Relaxed crystal structures

CoPd2Te2 (C2), relaxed in r2SCAN:
{"group": "C2", "cell": {"a": 6.499, "b": 6.71, "c": 4.761, "beta": 91.06}, "sites": [["Co", "2b", 0, 0.25, 0.5], ["Pd", "4c", 0.3763, 0.1078, 0.7471], ["Te", "4c", 0.2325, -0.0094, 0.2445]]}

Co3Pd9Te8 (C2), relaxed in r2SCAN:
{"group": "C2", "cell": {"a": 6.544, "b": 6.744, "c": 19.02, "beta": 91.16}, "sites": [["Pd", "2a", 0, 0.25, 0], ["Co", "4c", -0.0039, 0.262, 0.2507], ["Co", "2b", 0, 0.2628, 0.5], ["Pd", "4c", 0.3747, 0.1159, 0.0613], ["Pd", "4c", 0.3743, 0.1201, 0.3124], ["Pd", "4c", 0.3778, 0.1211, 0.5617], ["Pd", "4c", 0.3814, 0.1204, 0.8113], ["Te", "4c", 0.2291, 0.0025, 0.1872], ["Te", "4c", 0.2327, 0.0021, 0.4366], ["Te", "4c", 0.2364, 0.0009, 0.6858], ["Te", "4c", 0.2378, -0.0055, 0.9332]]}

CoPd2Te2 (C2), relaxed in PBEsol:
{"group": "C2", "cell": {"a": 6.25, "b": 6.392, "c": 4.83, "beta": 91.91}, "sites": [["Co", "2b", 0, 0.25, 0.5], ["Pd", "4c", 0.3711, 0.1012, 0.7526], ["Te", "4c", 0.2232, -0.0018, 0.2489]]}

Co2Pd7Te6 (C2), relaxed in r2SCAN:
{"group": "C2", "cell": {"a": 6.552, "b": 6.76, "c": 14.26, "beta": 91.21}, "sites": [["Pd", "2a", 0, 0.25, 0], ["Co", "4c", -0.0032, 0.2613, 0.3338], ["Pd", "4c", 0.3751, 0.1165, 0.0817], ["Pd", "4c", 0.3753, 0.1192, 0.4164], ["Pd", "4c", 0.3807, 0.1203, 0.7485], ["Te", "4c", 0.2303, 0.0017, 0.2493], ["Te", "4c", 0.2357, -0.001, 0.5818], ["Te", "4c", 0.2379, -0.0055, 0.9114]]}

Co2Pd7Te6 (C2), relaxed in r2SCAN:
{"group": "C2", "cell": {"a": 11.658, "b": 6.742, "c": 7.996, "beta": 89.41}, "sites": [["Pd", "2b", 0, 0.245, 0.5], ["Pd", "4c", 0.1216, 0.8763, 0.5002], ["Pd", "4c", 0.1621, 0.7581, 0.835], ["Co", "4c", 0.2843, 0.3918, 0.8349], ["Pd", "4c", 0.041, 0.3875, 0.8353], ["Te", "4c", 0.0106, 0.0081, 0.2321], ["Te", "4c", 0.169, 0.499, 0.5774], ["Te", "4c", 0.1747, 0.5202, 0.0956]]}

Co3Pd9Te8 (C2), relaxed in r2SCAN:
{"group": "C2", "cell": {"a": 9.521, "b": 13.464, "c": 8.158, "beta": 126.88}, "sites": [["Pd", "2a", 0, 0.125, 0], ["Co", "2a", 0, 0.6264, 0], ["Co", "4c", 0.2463, 0.3779, 0.498], ["Pd", "4c", 0.3125, 0.0588, 0.3797], ["Pd", "4c", 0.8107, 0.0563, 0.3739], ["Pd", "4c", 0.5609, 0.3047, 0.8747], ["Pd", "4c", 0.0626, 0.3085, 0.8778], ["Te", "4c", 0.487, 0.9981, 0.2327], ["Te", "4c", 0.9935, 0.9928, 0.2422], ["Te", "4c", 0.7363, 0.2519, 0.7273], ["Te", "4c", 0.2385, 0.2474, 0.7337]]}

CoPd2Te2 (P321), relaxed in r2SCAN:
{"group": "P321", "cell": {"a": 6.71, "c": 7.958}, "sites": [["Co", "3f", 0.2472, 0, 0.5], ["Pd", "6g", 0.9143, 0.3374, 0.8256], ["Te", "2c", 0, 0, 0.2544], ["Te", "2d", "2/3", "1/3", 0.5497], ["Te", "2d", "2/3", "1/3", 0.0917]]}

CoPd2Te2 (P321), no spin, relaxed in r2SCAN:
{"group": "P321", "cell": {"a": 6.603, "c": 7.983}, "sites": [["Co", "3f", 0.2473, 0, 0.5], ["Pd", "6g", 0.9143, 0.3362, 0.8229], ["Te", "2c", 0, 0, 0.2679], ["Te", "2d", "2/3", "1/3", 0.5419], ["Te", "2d", "2/3", "1/3", 0.0895]]}

Co3Pd9Te8 (R32), relaxed in r2SCAN:
{"group": "R32", "cell": {"a": 13.457, "c": 7.984}, "sites": [["Co", "9e", 0.3794, 0, 0.5], ["Pd", "9e", 0.8775, 0, 0.5], ["Pd", "18f", 0.8777, 0.4985, 0.5], ["Te", "6c", 0, 0, 0.2358], ["Te", "18f", 0.4922, 0.0009, 0.238]]}

VPd5Te2 (I4/mmm), relaxed in PBEsol:
{"group": "I4/mmm", "cell": {"a": 3.91, "c": 18.968}, "sites": [["V", "2a", 0, 0, 0], ["Pd", "2b", 0, 0, 0.5], ["Pd", "8g", 0, 0.5, 0.0977], ["Te", "4e", 0, 0, 0.307]]}

Co2Pd7Te6 (C2), relaxed in r2SCAN:
{"group": "C2", "cell": {"a": 19.882, "b": 6.726, "c": 4.727, "beta": 92.19}, "sites": [["Pd", "2b", 0, 0.25, 0.5], ["Pd", "4c", 0.3322, 0.2418, 0.4984], ["Pd", "4c", 0.1285, 0.1165, 0.7468], ["Pd", "4c", 0.4592, 0.1201, 0.7437], ["Co", "4c", 0.7901, 0.1025, 0.7385], ["Te", "4c", 0.0837, 1.0002, 0.2393], ["Te", "4c", 0.4128, 0.9937, 0.2338], ["Te", "4c", 0.7433, 0.9801, 0.2307]]}
